Relaxed crystal structures

Ho8Al4Ge8H (P4), no spin, relaxed in r2SCAN:
{"group": "P4", "cell": {"a": 6.921, "c": 8.601}, "sites": [["Ho", "4d", 0.1751, 0.6775, 0], ["Ho", "4d", 0.1779, 0.6737, 0.4978], ["Al", "1a", 0, 0, 0.2645], ["Al", "1a", 0, 0, 0.7295], ["Al", "1b", 0.5, 0.5, 0.248], ["Al", "1b", 0.5, 0.5, 0.748], ["Ge", "4d", 0.3705, 0.8701, 0.2494], ["Ge", "4d", 0.3683, 0.871, 0.7493], ["H", "1a", 0, 0, 0.0419]]}

Sc2GaSi2 (P4/mbm), relaxed in r2SCAN:
{"group": "P4/mbm", "cell": {"a": 6.592, "c": 3.983}, "sites": [["Sc", "4g", 0.1768, 0.6768, 0], ["Ga", "2b", 0, 0, 0.5], ["Si", "4h", 0.3755, 0.8755, 0.5]]}

Lu2InSi2 (P4/mbm), relaxed in r2SCAN:
{"group": "P4/mbm", "cell": {"a": 7.047, "c": 4.068}, "sites": [["Lu", "4g", 0.1785, 0.6785, 0], ["In", "2b", 0, 0, 0.5], ["Si", "4h", 0.3822, 0.8822, 0.5]]}

Tm2InSi2 (P4/mbm), relaxed in r2SCAN:
{"group": "P4/mbm", "cell": {"a": 7.091, "c": 4.117}, "sites": [["Tm", "4g", 0.1788, 0.6788, 0], ["In", "2b", 0, 0, 0.5], ["Si", "4h", 0.3829, 0.8829, 0.5]]}

Lu2InSi2 (Pbam), relaxed in r2SCAN:
{"group": "Pbam", "cell": {"a": 7.23, "b": 13.899, "c": 4.076}, "sites": [["Lu", "4g", 0.264, 0.964, 0], ["Lu", "4g", 0.3996, 0.2197, 0], ["In", "4h", 0.0606, 0.1148, 0.5], ["Si", "4h", 0.4424, 0.0787, 0.5], ["Si", "4h", 0.6893, 0.1892, 0.5]]}

Lu2GaSi2 (P4/mbm), relaxed in r2SCAN:
{"group": "P4/mbm", "cell": {"a": 6.774, "c": 4.116}, "sites": [["Lu", "4g", 0.1783, 0.6783, 0], ["Ga", "2b", 0, 0, 0.5], ["Si", "4h", 0.3778, 0.8778, 0.5]]}
